Relaxed structures from a DFT study of the gas-phase protolysis HfF4 + HCl → HfClF3 + HF

They can include metastable forms and fragments. Learned potentials proposed many of the starting structures.

The products' complex (1 Cl, 4 F, 1 H and 1 Hf atoms, singlet), relaxed in ωB97X-D3(BJ):
7
pbc="F F F"
Hf -0.304 0.251 0.535
F -0.39 1.047 2.251
F -1.208 1.523 -0.55
F -1.26 -1.371 0.787
F 0.072 -0.759 -1.642
Cl 2.071 0.073 0.241
H 1.019 -0.764 -1.622
